Relaxed structures from a DFT study of Sc on Si's site at the extrinsic stacking fault on (111) in SiC (F-43m)

They can include metastable forms and reference structures, such as a clean host or a free molecule. Learned potentials proposed many of the starting structures, and made any amorphous part.

A guest at one site (C120ScSi119, charge -1), relaxed in r2SCAN:
240
Lattice="9.2414 -5.3355 0 0 10.671 0 0 0 25.1666" pbc="T T T"
C 4.622 -2.668 1.879
C 7.702 -2.668 1.879
C 0.001 0 1.879
C 3.08 0 1.879
C 6.162 0 1.878
C 1.54 2.667 1.879
C 4.621 2.667 1.879
C 7.702 2.668 1.879
C 0.001 5.336 1.879
C 3.081 5.336 1.878
C 6.162 5.335 1.879
C 1.541 8.004 1.879
Si 6.162 -3.557 2.508
Si 1.54 -0.889 2.509
Si 4.621 -0.889 2.507
Si 7.702 -0.89 2.507
Si 0.001 1.778 2.509
Si 3.08 1.778 2.508
Si 6.162 1.779 2.507
Si 1.541 4.446 2.507
Si 4.622 4.446 2.507
Si 7.702 4.446 2.509
Si 0.001 7.115 2.508
Si 3.081 7.114 2.507
C 6.163 -3.558 4.392
C 1.54 -0.889 4.393
C 4.621 -0.889 4.389
C 7.702 -0.89 4.389
C 0.001 1.778 4.393
C 3.08 1.778 4.392
C 6.162 1.779 4.389
C 1.541 4.445 4.389
C 4.622 4.447 4.389
C 7.702 4.447 4.393
C 0.001 7.115 4.392
C 3.08 7.114 4.389
Si 7.704 -4.447 5.027
Si 3.081 -1.779 5.022
Si 6.16 -1.778 5.02
Si 1.539 0.888 5.027
Si 4.623 0.89 5.02
Si 7.702 0.888 5.02
Si 0.001 3.557 5.022
Si 3.083 3.558 5.02
Si 6.162 3.557 5.022
Si 1.541 6.223 5.02
Si 4.62 6.226 5.02
Si 0.001 8.895 5.027
C 7.704 -4.447 6.911
C 3.081 -1.778 6.902
C 6.158 -1.777 6.899
C 1.539 0.888 6.911
C 4.625 0.892 6.899
C 7.702 0.885 6.899
C 0.001 3.557 6.902
C 3.085 3.559 6.899
C 6.162 3.557 6.902
C 1.54 6.221 6.899
C 4.618 6.227 6.899
C 0.001 8.895 6.911
Si 4.619 -2.667 7.537
Si 7.697 -2.664 7.532
Si 3.087 0.003 7.532
Si 6.162 0 7.535
Si 1.546 2.671 7.532
Si 4.623 2.669 7.537
Si 7.702 2.662 7.532
Si 0.001 5.333 7.537
Si 3.081 5.336 7.535
Si 6.156 5.338 7.532
Si 1.541 7.997 7.532
Si 0.001 0 7.564
C 4.619 -2.667 9.42
C 7.69 -2.658 9.403
C 3.095 0.006 9.402
C 6.162 0 9.414
C 1.553 2.677 9.402
C 4.623 2.669 9.42
C 7.7 2.652 9.402
C 0.001 5.333 9.42
C 3.081 5.336 9.414
C 6.147 5.341 9.403
C 1.543 7.988 9.402
C 0.001 0 9.465
Si 6.163 -3.558 10.052
Si 1.582 -0.913 10.051
Si 4.627 -0.889 10.059
Si 7.698 -0.885 10.059
Si 0.001 1.826 10.051
Si 3.08 1.778 10.052
Si 6.159 1.773 10.059
Si 4.616 4.447 10.059
Si 7.661 4.423 10.051
Si 1.544 4.451 10.059
Si 0.001 7.115 10.052
Si 3.083 7.109 10.059
C 6.168 -3.561 11.944
C 1.74 -1.004 11.868
C 3.074 1.775 11.944
C 0.001 2.009 11.868
C 7.502 4.331 11.868
C 0.001 7.122 11.944
C 4.659 -0.896 11.951
C 7.689 -0.852 11.951
C 6.136 1.749 11.951
C 4.583 4.439 11.951
C 1.554 4.483 11.951
C 3.106 7.084 11.951
Sc 0 0 12.503
Si 4.629 -2.672 12.569
Si 7.703 -2.631 12.562
Si 3.112 -0.02 12.562
Si 6.161 0 12.579
Si 1.539 2.704 12.562
Si 4.613 2.663 12.569
Si 7.669 2.651 12.562
Si 0 5.345 12.569
Si 3.081 5.336 12.579
Si 6.131 5.316 12.562
Si 1.573 7.987 12.562
C 4.623 -2.669 14.464
C 7.701 -2.666 14.463
C 3.083 0 14.463
C 6.161 0 14.47
C 1.541 2.67 14.463
C 4.62 2.667 14.464
C 7.7 2.666 14.463
C 0 5.337 14.464
C 3.081 5.336 14.47
C 6.16 5.335 14.463
C 1.542 8.002 14.463
C 0 0 14.641
Si 7.706 -4.449 15.114
Si 3.079 -1.778 15.091
Si 6.163 -1.779 15.093
Si 1.537 0.887 15.114
Si 4.62 0.888 15.093
Si 7.701 0.891 15.093
Si 0 3.555 15.091
Si 3.079 3.556 15.093
Si 6.163 3.558 15.091
Si 1.541 6.227 15.093
Si 4.623 6.223 15.093
Si 0 8.897 15.114
C 7.684 -4.436 17.016
C 3.079 -1.777 16.993
C 6.159 -1.777 16.993
C 1.558 0.899 17.016
C 4.623 0.891 16.993
C 7.701 0.887 16.993
C 0 3.555 16.993
C 3.083 3.559 16.993
C 6.163 3.558 16.993
C 1.541 6.222 16.993
C 4.619 6.226 16.993
C 0 8.872 17.016
Si 4.619 -2.667 17.612
Si 7.697 -2.665 17.62
Si 0 0 17.6
Si 3.085 0.002 17.62
Si 6.161 0 17.612
Si 1.545 2.67 17.62
Si 4.623 2.669 17.612
Si 7.702 2.663 17.62
Si 0 5.334 17.612
Si 3.081 5.336 17.612
Si 6.157 5.338 17.62
Si 1.541 7.999 17.62
C 4.622 -2.668 19.505
C 7.702 -2.664 19.511
C 0 0 19.503
C 3.084 -0.002 19.511
C 6.161 0 19.505
C 1.541 2.672 19.511
C 4.62 2.667 19.505
C 7.698 2.666 19.511
C 0 5.336 19.505
C 3.081 5.336 19.506
C 6.158 5.334 19.511
C 1.544 8.001 19.511
Si 6.162 -3.557 20.13
Si 1.54 -0.889 20.128
Si 4.622 -0.89 20.131
Si 7.702 -0.888 20.131
Si 0 1.778 20.128
Si 3.08 1.778 20.13
Si 6.16 1.778 20.131
Si 1.54 4.448 20.131
Si 4.62 4.445 20.131
Si 7.702 4.447 20.128
Si 0 7.115 20.13
Si 3.082 7.114 20.131
C 6.161 -3.557 22.02
C 1.541 -0.889 22.02
C 4.622 -0.89 22.021
C 7.702 -0.888 22.021
C 0 1.779 22.02
C 3.081 1.779 22.02
C 6.16 1.778 22.021
C 1.541 4.448 22.021
C 4.62 4.446 22.021
C 7.702 4.446 22.02
C 0 7.114 22.02
C 3.082 7.114 22.021
Si 7.702 -4.446 22.644
Si 3.081 -1.779 22.644
Si 6.162 -1.779 22.645
Si 1.54 0.889 22.644
Si 4.621 0.889 22.645
Si 7.701 0.89 22.645
Si 0 3.557 22.644
Si 3.08 3.557 22.645
Si 6.161 3.557 22.644
Si 1.541 6.225 22.645
Si 4.622 6.224 22.645
Si 0 8.893 22.644
C 7.702 -4.446 24.533
C 3.081 -1.779 24.533
C 6.162 -1.779 24.533
C 1.541 0.889 24.533
C 4.621 0.889 24.533
C 7.702 0.89 24.533
C 0 3.557 24.533
C 3.08 3.557 24.533
C 6.161 3.557 24.533
C 1.541 6.225 24.533
C 4.622 6.224 24.533
C 0.001 8.893 24.533
Si 4.622 -2.668 25.16
Si 7.702 -2.668 25.16
Si 0.001 0 25.16
Si 3.081 0 25.16
Si 6.161 0 25.159
Si 1.54 2.667 25.16
Si 4.621 2.668 25.16
Si 7.702 2.668 25.16
Si 0.001 5.336 25.16
Si 3.081 5.336 25.159
Si 6.162 5.335 25.16
Si 1.541 8.004 25.16

A guest at one site (C120ScSi119, charge -1), relaxed in r2SCAN:
240
Lattice="9.2414 -5.3355 0 0 10.671 0 0 0 25.1666" pbc="T T T"
C 4.622 -2.668 1.881
C 7.703 -2.668 1.882
C 0 0 1.882
C 3.081 0 1.882
C 6.162 0 1.881
C 1.541 2.668 1.882
C 4.62 2.667 1.882
C 7.701 2.668 1.881
C 0.001 5.336 1.881
C 3.081 5.336 1.881
C 6.161 5.335 1.881
C 1.541 8.004 1.882
Si 6.162 -3.557 2.507
Si 1.541 -0.889 2.509
Si 4.622 -0.889 2.508
Si 7.702 -0.89 2.507
Si 0.001 1.778 2.509
Si 3.081 1.778 2.509
Si 6.161 1.778 2.507
Si 1.541 4.447 2.508
Si 4.621 4.446 2.507
Si 7.701 4.446 2.508
Si 0.001 7.115 2.507
Si 3.081 7.115 2.507
C 6.162 -3.557 4.392
C 1.541 -0.889 4.394
C 4.622 -0.889 4.393
C 7.702 -0.89 4.392
C 0.001 1.778 4.394
C 3.081 1.778 4.394
C 6.161 1.778 4.392
C 1.541 4.447 4.393
C 4.621 4.446 4.392
C 7.701 4.446 4.393
C 0.001 7.115 4.392
C 3.081 7.115 4.392
Si 7.702 -4.446 5.022
Si 3.081 -1.778 5.022
Si 6.162 -1.779 5.021
Si 1.541 0.889 5.024
Si 4.621 0.889 5.022
Si 7.702 0.889 5.019
Si 0.001 3.557 5.022
Si 3.081 3.557 5.022
Si 6.161 3.557 5.021
Si 1.541 6.226 5.021
Si 4.621 6.225 5.019
Si 0.001 8.893 5.022
C 7.702 -4.446 6.905
C 3.081 -1.778 6.905
C 6.162 -1.779 6.904
C 1.541 0.889 6.906
C 4.621 0.889 6.905
C 7.702 0.889 6.898
C 0.001 3.557 6.905
C 3.081 3.557 6.905
C 6.161 3.557 6.904
C 1.541 6.226 6.904
C 4.621 6.225 6.898
C 0 8.893 6.905
Si 7.702 -2.668 7.537
Si 0 0 7.538
Si 3.081 0 7.538
Si 6.164 0.001 7.532
Si 9.24 0.002 7.532
Si 1.541 2.668 7.538
Si 4.621 2.668 7.537
Si 7.701 2.665 7.532
Si 3.083 5.337 7.532
Si 6.159 5.336 7.532
Si 1.541 8.004 7.537
Si 4.622 8.001 7.532
C 7.702 -2.668 9.417
C 3.083 -0.001 9.418
C 6.166 0 9.41
C 9.239 0.004 9.41
C 1.541 2.67 9.418
C 4.621 2.667 9.417
C 7.699 2.663 9.41
C 3.084 5.34 9.41
C 6.156 5.336 9.41
C 9.24 5.334 9.418
C 1.541 8.004 9.417
C 4.623 7.999 9.41
Si 4.631 -0.895 10.043
Si 7.692 4.441 10.043
Si 1.541 4.458 10.043
Si 1.541 -0.889 10.059
Si 7.705 -0.889 10.054
Si 0.001 1.778 10.059
Si 3.081 1.778 10.059
Si 6.16 1.776 10.054
Si 4.618 4.446 10.054
Si -0.001 7.117 10.054
Si 3.082 7.117 10.054
Si 6.163 7.112 10.054
C 1.541 -0.887 11.945
C 4.644 -0.902 11.912
C 7.709 -0.89 11.943
C 0.002 1.777 11.945
C 3.079 1.777 11.945
C 6.157 1.772 11.943
C 9.239 1.786 11.942
C 4.613 4.445 11.943
C 7.679 4.433 11.912
C 1.541 4.472 11.912
C 3.084 7.121 11.943
C 6.166 7.108 11.942
Si 4.631 -2.67 12.573
Si 7.708 -2.671 12.577
Si 3.11 -0.017 12.566
Si 6.168 -0.007 12.573
Si 1.541 2.702 12.566
Si 4.615 2.664 12.577
Si 7.692 2.666 12.573
Si 0.003 5.345 12.573
Si 3.078 5.345 12.573
Si 6.155 5.328 12.573
Si 9.212 5.319 12.565
Si 1.541 8.011 12.577
C 3.256 -0.101 14.388
C 1.541 2.87 14.388
C 9.066 5.234 14.388
C 7.71 -2.673 14.462
C 6.196 -0.01 14.459
C 9.233 0.035 14.459
C 7.676 2.643 14.459
C 4.613 2.663 14.462
C 6.127 5.326 14.459
C 3.09 5.37 14.459
C 1.541 8.013 14.462
C 4.647 7.978 14.459
Si 3.115 -1.788 15.079
Si 6.172 -1.785 15.089
Sc 1.541 0.889 15.095
Si 4.646 0.865 15.079
Si 7.702 0.889 15.091
Si 9.208 3.547 15.079
Si 0.009 3.591 15.079
Si 3.072 3.591 15.079
Si 6.151 3.551 15.089
Si 1.541 6.237 15.089
Si 4.621 6.225 15.091
Si 7.676 6.2 15.079
C 3.085 -1.777 16.989
C 6.163 -1.78 16.988
C 4.622 0.885 16.989
C 7.701 0.889 16.991
C 0.004 3.56 16.989
C 3.077 3.56 16.989
C 6.159 3.556 16.988
C 9.237 3.559 16.989
C 1.541 6.227 16.988
C 4.621 6.225 16.991
C 7.701 6.22 16.989
C 1.541 0.889 17.202
Si 4.622 -2.667 17.611
Si 7.706 -2.67 17.604
Si 0.001 0 17.647
Si 3.08 0 17.647
Si 6.161 -0.001 17.611
Si 1.541 2.667 17.647
Si 4.617 2.665 17.604
Si 7.701 2.669 17.611
Si 0.002 5.335 17.611
Si 3.079 5.335 17.611
Si 6.162 5.334 17.611
Si 1.541 8.008 17.604
C 4.625 -2.669 19.506
C 7.704 -2.669 19.502
C 3.1 -0.011 19.54
C 6.164 -0.003 19.506
C 1.541 2.69 19.54
C 4.618 2.666 19.502
C 7.698 2.667 19.506
C 0.002 5.339 19.506
C 3.079 5.339 19.506
C 6.159 5.332 19.506
C 9.223 5.324 19.54
C 1.541 8.006 19.502
Si 6.164 -3.559 20.126
Si 1.541 -0.888 20.136
Si 4.63 -0.894 20.143
Si 7.705 -0.891 20.126
Si 0.001 1.778 20.136
Si 3.08 1.778 20.136
Si 6.159 1.776 20.126
Si 4.618 4.445 20.126
Si 7.693 4.441 20.143
Si 1.541 4.456 20.143
Si 0 7.117 20.126
Si 3.081 7.117 20.126
C 6.163 -3.558 22.02
C 4.628 -0.893 22.033
C 7.704 -0.89 22.02
C -0.001 1.779 22.029
C 3.082 1.779 22.029
C 6.16 1.777 22.02
C 4.619 4.445 22.02
C 7.694 4.442 22.033
C 1.541 4.455 22.033
C 0 7.116 22.02
C 3.081 7.116 22.02
C 1.541 9.78 22.029
Si 3.083 -1.778 22.648
Si 6.166 -1.781 22.648
Si 1.541 0.889 22.648
Si 4.622 0.888 22.648
Si 7.702 0.889 22.642
Si 0.002 3.558 22.648
Si 3.08 3.558 22.648
Si 6.157 3.554 22.648
Si 9.24 3.557 22.648
Si 1.541 6.23 22.648
Si 4.621 6.225 22.642
Si 7.701 6.223 22.648
C 7.701 -4.447 24.537
C 3.082 -1.779 24.537
C 6.164 -1.78 24.538
C 1.541 0.889 24.538
C 4.622 0.889 24.537
C 7.702 0.889 24.533
C 0.001 3.558 24.537
C 3.081 3.558 24.537
C 6.159 3.555 24.538
C 1.541 6.228 24.538
C 4.621 6.225 24.533
C 0 8.892 24.537
Si 4.622 -2.668 25.16
Si 7.703 -2.669 25.162
Si 0 0 25.161
Si 3.081 0 25.161
Si 6.162 -0.001 25.16
Si 1.541 2.668 25.161
Si 4.62 2.667 25.162
Si 7.701 2.667 25.16
Si 0.001 5.337 25.16
Si 3.081 5.337 25.16
Si 6.161 5.335 25.16
Si 1.541 8.005 25.162

A guest at one site (C120ScSi119, charge -1), relaxed in r2SCAN:
240
Lattice="9.2414 -5.3355 0 0 10.671 0 0 0 25.1666" pbc="T T T"
C 7.701 -2.668 1.875
C 0.002 0.001 1.871
C 3.08 0 1.874
C 6.159 0.001 1.871
C 1.541 2.667 1.874
C 4.62 2.667 1.874
C 7.702 2.667 1.875
C -0.001 5.335 1.875
C 3.08 5.332 1.871
C 6.162 5.335 1.875
C 1.54 8.002 1.875
C 4.621 8.002 1.875
Si 6.161 -3.558 2.508
Si 1.541 -0.889 2.505
Si 4.62 -0.889 2.505
Si 7.697 -0.888 2.503
Si 0.001 1.778 2.505
Si 3.081 1.778 2.508
Si 6.16 1.778 2.505
Si 1.541 4.445 2.505
Si 4.62 4.445 2.505
Si 7.705 4.448 2.503
Si 0 7.113 2.508
Si 3.081 7.109 2.503
C 6.161 -3.558 4.391
C 1.542 -0.89 4.385
C 4.619 -0.89 4.385
C 7.693 -0.885 4.38
C 0.001 1.779 4.385
C 3.081 1.778 4.389
C 6.16 1.779 4.385
C 1.539 4.444 4.385
C 4.622 4.444 4.385
C 7.709 4.45 4.38
C 0 7.113 4.391
C 3.081 7.104 4.38
Si 7.705 -4.445 5.022
Si 6.157 -1.777 5.022
Si 9.231 -1.773 5.008
Si 1.541 0.889 5.024
Si 4.62 0.889 5.024
Si 7.698 0.891 5.022
Si 3.081 3.555 5.024
Si 6.171 3.562 5.008
Si 1.54 6.22 5.022
Si 4.621 6.22 5.022
Si 0.004 8.894 5.022
Si 3.081 8.88 5.008
C 7.707 -4.442 6.905
C 6.154 -1.777 6.905
C 9.22 -1.767 6.873
C 1.542 0.89 6.905
C 4.619 0.89 6.905
C 7.696 0.894 6.905
C 3.081 3.554 6.905
C 6.183 3.569 6.873
C 1.539 6.217 6.905
C 4.622 6.217 6.905
C 0.007 8.894 6.905
C 3.081 8.867 6.873
Si 7.695 -2.661 7.535
Si 0.007 0.003 7.541
Si 3.081 -0.034 7.527
Si 6.154 0.003 7.541
Si 9.232 0.001 7.535
Si 1.512 2.684 7.527
Si 4.65 2.684 7.527
Si 7.707 2.674 7.535
Si 3.081 5.327 7.541
Si 6.17 5.337 7.535
Si 1.543 7.994 7.535
Si 4.618 7.994 7.535
C 3.081 -0.203 9.35
C 1.365 2.768 9.35
C 4.796 2.768 9.35
C 7.667 -2.659 9.423
C 0.009 0.004 9.426
C 6.152 0.004 9.426
C 9.216 0.024 9.423
C 7.735 2.677 9.423
C 3.08 5.325 9.426
C 6.186 5.36 9.423
C 1.531 7.968 9.423
C 4.63 7.968 9.423
Si 9.216 -3.533 10.042
Si 4.612 -0.924 10.042
Si 6.186 1.802 10.042
Si 1.507 4.455 10.042
Si 4.654 4.455 10.042
Si 1.549 9.747 10.042
Si 6.161 -3.558 10.054
Si 7.691 -0.884 10.051
Sc 3.081 1.778 10.058
Si 7.712 4.452 10.051
Si 0 7.113 10.054
Si 3.081 7.101 10.051
C 6.161 -3.558 11.954
C 1.544 -0.892 11.952
C 4.617 -0.893 11.952
C 7.699 -0.889 11.951
C 0 1.783 11.952
C 6.161 1.782 11.952
C 1.536 4.444 11.952
C 4.625 4.444 11.952
C 7.703 4.447 11.951
C 0 7.113 11.954
C 3.081 7.111 11.951
C 3.081 1.778 12.164
Si 7.702 -2.667 12.573
Si 0.004 0.002 12.566
Si 3.08 0 12.61
Si 6.157 0.002 12.566
Si 1.541 2.667 12.61
Si 4.62 2.667 12.61
Si 7.7 2.668 12.573
Si -0.001 5.334 12.573
Si 3.081 5.33 12.566
Si 6.161 5.334 12.573
Si 1.542 8.003 12.573
Si 4.619 8.003 12.573
C 7.699 -2.665 14.469
C 0.002 0.001 14.465
C 3.081 -0.022 14.502
C 6.159 0.001 14.465
C 9.238 0 14.469
C 1.521 2.678 14.502
C 4.64 2.678 14.502
C 7.704 2.67 14.469
C 3.081 5.332 14.465
C 6.165 5.336 14.469
C 1.542 7.999 14.469
C 4.619 7.999 14.469
Si 7.703 -4.445 15.093
Si 6.158 -1.779 15.093
Si 9.233 -1.774 15.11
Si 1.541 0.889 15.103
Si 4.62 0.889 15.103
Si 7.699 0.891 15.093
Si 3.08 3.556 15.103
Si 6.169 3.561 15.11
Si 1.539 6.221 15.093
Si 4.622 6.221 15.093
Si 0.003 8.893 15.093
Si 3.08 8.882 15.11
C 7.703 -4.445 16.993
C 6.159 -1.779 16.993
C 9.235 -1.775 17.004
C 1.539 0.888 17
C 4.622 0.888 17
C 7.7 0.89 16.993
C 3.08 3.557 17
C 6.168 3.56 17.004
C 1.539 6.222 16.993
C 4.622 6.222 16.993
C 0.002 8.892 16.993
C 3.08 8.884 17.004
Si 7.698 -2.667 17.617
Si 0 -0.001 17.615
Si 3.08 -0.003 17.616
Si 6.161 -0.001 17.615
Si 9.239 0.001 17.617
Si 1.538 2.668 17.616
Si 4.623 2.668 17.616
Si 7.704 2.668 17.617
Si 3.08 5.335 17.615
Si 6.163 5.337 17.617
Si 1.54 8 17.617
Si 4.621 8 17.617
C 7.7 -2.669 19.507
C 3.08 -0.001 19.506
C 6.162 -0.001 19.505
C 1.54 2.667 19.506
C 4.621 2.667 19.506
C 7.703 2.667 19.507
C 0 5.336 19.507
C 3.08 5.336 19.505
C 6.161 5.336 19.507
C 1.539 8.002 19.507
C 4.622 8.002 19.507
C -0.001 10.67 19.505
Si 6.161 -3.558 20.132
Si 4.621 -0.89 20.13
Si 7.701 -0.89 20.131
Si 0 1.778 20.13
Si 3.08 1.778 20.129
Si 6.161 1.778 20.13
Si 1.54 4.446 20.13
Si 4.621 4.446 20.13
Si 7.701 4.446 20.131
Si 0 7.113 20.132
Si 3.08 7.113 20.131
Si 1.54 9.781 20.13
C 6.161 -3.558 22.019
C 1.54 -0.89 22.018
C 4.621 -0.89 22.018
C 7.701 -0.89 22.018
C 0 1.778 22.018
C 3.08 1.778 22.016
C 6.161 1.778 22.018
C 1.54 4.446 22.018
C 4.621 4.446 22.018
C 7.701 4.446 22.018
C 0 7.113 22.019
C 3.08 7.113 22.018
Si 7.701 -4.447 22.645
Si 3.08 -1.779 22.644
Si 6.161 -1.779 22.645
Si 1.541 0.889 22.643
Si 4.62 0.889 22.643
Si 7.701 0.889 22.645
Si 0 3.556 22.644
Si 3.08 3.556 22.643
Si 6.161 3.556 22.644
Si 1.54 6.224 22.645
Si 4.621 6.224 22.645
Si 0 8.892 22.645
C 7.701 -4.447 24.53
C 3.08 -1.779 24.53
C 6.161 -1.779 24.53
C 1.541 0.889 24.528
C 4.62 0.889 24.528
C 7.701 0.889 24.53
C 0 3.556 24.53
C 3.08 3.556 24.528
C 6.161 3.556 24.53
C 1.54 6.224 24.53
C 4.621 6.224 24.53
C 0 8.892 24.53
Si 4.621 -2.669 25.159
Si 7.701 -2.668 25.159
Si 0.001 0 25.157
Si 3.08 0 25.158
Si 6.16 0 25.157
Si 1.541 2.667 25.158
Si 4.62 2.667 25.158
Si 7.701 2.667 25.159
Si 0 5.335 25.159
Si 3.08 5.334 25.157
Si 6.161 5.335 25.159
Si 1.54 8.002 25.159

A guest at one site (C120ScSi119, charge -1), relaxed in r2SCAN:
240
Lattice="9.2414 -5.3355 0 0 10.671 0 0 0 25.1666" pbc="T T T"
C 4.623 -2.669 1.886
C 7.701 -2.667 1.885
C 0 0 1.885
C 3.08 0 1.885
C 6.161 0 1.883
C 1.54 2.668 1.885
C 4.618 2.666 1.886
C 7.7 2.668 1.885
C 0 5.338 1.886
C 3.08 5.336 1.883
C 6.16 5.335 1.885
C 1.54 8.003 1.885
Si 6.162 -3.558 2.51
Si 1.54 -0.889 2.509
Si 4.621 -0.89 2.508
Si 7.701 -0.888 2.508
Si 0 1.779 2.509
Si 3.079 1.778 2.51
Si 6.16 1.778 2.508
Si 1.54 4.447 2.508
Si 4.62 4.446 2.509
Si 7.701 4.446 2.509
Si 0 7.115 2.51
Si 3.081 7.114 2.508
C 6.161 -3.557 4.398
C 1.54 -0.889 4.397
C 4.621 -0.89 4.396
C 7.701 -0.889 4.396
C 0 1.779 4.397
C 3.079 1.778 4.398
C 6.16 1.778 4.396
C 1.54 4.447 4.396
C 4.62 4.446 4.397
C 7.701 4.446 4.397
C 0 7.115 4.398
C 3.081 7.114 4.396
Si 7.701 -4.446 5.025
Si 3.08 -1.779 5.023
Si 6.161 -1.779 5.023
Si 1.539 0.889 5.025
Si 4.62 0.889 5.023
Si 7.701 0.89 5.023
Si 0 3.557 5.023
Si 3.079 3.557 5.023
Si 6.16 3.557 5.023
Si 1.54 6.225 5.023
Si 4.621 6.224 5.023
Si 0 8.893 5.025
C 7.701 -4.447 6.91
C 3.08 -1.779 6.909
C 6.161 -1.779 6.908
C 1.539 0.889 6.91
C 4.62 0.889 6.908
C 7.701 0.89 6.908
C 0 3.557 6.909
C 3.079 3.557 6.908
C 6.16 3.557 6.909
C 1.54 6.226 6.908
C 4.621 6.224 6.908
C 0 8.893 6.91
Si 4.621 -2.668 7.536
Si 7.701 -2.668 7.539
Si 0 0 7.54
Si 3.08 -0.001 7.539
Si 6.161 0 7.536
Si 1.539 2.668 7.539
Si 4.62 2.667 7.536
Si 7.701 2.668 7.539
Si 0 5.336 7.536
Si 3.08 5.335 7.536
Si 6.161 5.335 7.539
Si 1.54 8.004 7.539
C 4.621 -2.669 9.417
C 7.702 -2.668 9.422
C 0 0 9.422
C 3.08 -0.001 9.422
C 6.161 0 9.417
C 1.539 2.667 9.422
C 4.619 2.667 9.417
C 7.701 2.668 9.422
C 0 5.336 9.417
C 3.08 5.335 9.417
C 6.161 5.334 9.422
C 1.54 8.004 9.422
Si 6.161 -3.557 10.056
Si 1.538 -0.888 10.061
Si 4.622 -0.891 10.054
Si 7.701 -0.887 10.054
Si 0 1.776 10.061
Si 3.08 1.778 10.056
Si 6.159 1.778 10.054
Si 1.54 4.448 10.054
Si 4.619 4.445 10.054
Si 7.703 4.447 10.062
Si 0 7.114 10.056
Si 3.082 7.113 10.054
C 6.161 -3.558 11.942
C 4.624 -0.893 11.938
C 7.702 -0.885 11.938
C 3.08 1.778 11.942
C 6.156 1.777 11.938
C 4.617 4.443 11.938
C 1.539 4.45 11.938
C 0 7.114 11.942
C 3.085 7.112 11.938
C 1.539 -0.889 11.95
C 0 1.776 11.95
C 7.703 4.447 11.95
Si 4.623 -2.669 12.575
Si 7.701 -2.662 12.57
Si 0 0 12.603
Si 3.086 -0.003 12.57
Si 6.161 0 12.572
Si 1.541 2.674 12.57
Si 4.619 2.666 12.575
Si 7.696 2.664 12.57
Si 0 5.338 12.575
Si 3.08 5.335 12.573
Si 6.155 5.332 12.57
Si 1.546 7.999 12.57
C 7.699 -2.653 14.439
C 3.095 -0.006 14.44
C 1.543 2.683 14.44
C 7.689 2.658 14.44
C 6.146 5.329 14.44
C 1.552 7.993 14.44
C 4.623 -2.669 14.457
C 0 0 14.502
C 6.161 0 14.451
C 4.619 2.666 14.457
C 0 5.337 14.457
C 3.081 5.335 14.451
Si 7.66 -4.423 15.089
Si 3.079 -1.778 15.09
Si 6.159 -1.774 15.097
Si 1.581 0.913 15.089
Si 4.626 0.888 15.097
Si 7.698 0.884 15.097
Si 0 3.555 15.089
Si 3.083 3.562 15.097
Si 6.162 3.557 15.09
Si 1.544 6.22 15.097
Si 4.615 6.224 15.097
Si 0 8.845 15.089
C 7.501 -4.331 16.905
C 1.741 1.005 16.905
C 0 8.661 16.905
C 3.074 -1.775 16.981
C 6.136 -1.749 16.988
C 4.659 0.896 16.988
C 7.688 0.852 16.988
C 0 3.549 16.981
C 3.106 3.586 16.988
C 6.168 3.561 16.981
C 1.554 6.188 16.988
C 4.582 6.231 16.988
Sc 0 0 17.537
Si 4.613 -2.663 17.607
Si 7.669 -2.651 17.599
Si 3.111 0.019 17.599
Si 6.161 0 17.617
Si 7.703 2.631 17.599
Si 1.572 2.684 17.599
Si 4.629 2.672 17.607
Si 0 5.326 17.607
Si 3.081 5.335 17.617
Si 6.131 5.354 17.599
Si 1.539 7.967 17.599
C 4.619 -2.667 19.501
C 7.7 -2.666 19.501
C 3.082 0 19.501
C 6.161 0 19.509
C 1.541 2.669 19.501
C 4.622 2.668 19.501
C 7.7 2.666 19.501
C 0 5.333 19.501
C 3.081 5.335 19.509
C 6.159 5.335 19.501
C 1.541 8.002 19.501
C 0 0 19.674
Si 6.163 -3.558 20.122
Si 1.534 -0.886 20.148
Si 4.619 -0.889 20.127
Si 7.702 -0.892 20.127
Si 0 1.771 20.148
Si 3.079 1.777 20.122
Si 6.162 1.78 20.127
Si 1.54 4.444 20.127
Si 4.623 4.447 20.127
Si 7.707 4.449 20.148
Si 0 7.116 20.122
Si 3.079 7.115 20.127
C 6.162 -3.558 22.019
C 1.557 -0.899 22.045
C 4.622 -0.892 22.022
C 7.702 -0.887 22.022
C 0 1.798 22.045
C 3.079 1.778 22.019
C 6.158 1.778 22.022
C 1.539 4.449 22.022
C 4.619 4.444 22.022
C 7.684 4.437 22.045
C 0 7.115 22.019
C 3.083 7.114 22.023
Si 7.702 -4.447 22.647
Si 6.163 -1.779 22.642
Si 1.539 0.888 22.647
Si 4.619 0.888 22.642
Si 7.701 0.891 22.642
Si 3.078 3.556 22.642
Si 1.54 6.227 22.642
Si 4.622 6.223 22.642
Si 0 8.894 22.647
Si 3.086 -1.782 22.655
Si 0 3.564 22.655
Si 6.155 3.553 22.655
C 7.7 -4.446 24.541
C 3.086 -1.782 24.546
C 6.162 -1.779 24.536
C 1.541 0.89 24.541
C 4.619 0.888 24.536
C 7.701 0.891 24.536
C 0 3.564 24.545
C 3.079 3.556 24.536
C 6.155 3.554 24.545
C 1.54 6.226 24.536
C 4.622 6.224 24.536
C 0 8.892 24.541
Si 4.624 -2.67 25.163
Si 7.702 -2.667 25.161
Si 0 0 25.161
Si 3.081 -0.001 25.161
Si 6.161 0 25.158
Si 1.539 2.669 25.161
Si 4.617 2.666 25.163
Si 7.7 2.668 25.161
Si 0 5.339 25.163
Si 3.08 5.335 25.158
Si 6.16 5.334 25.161
Si 1.541 8.004 25.161
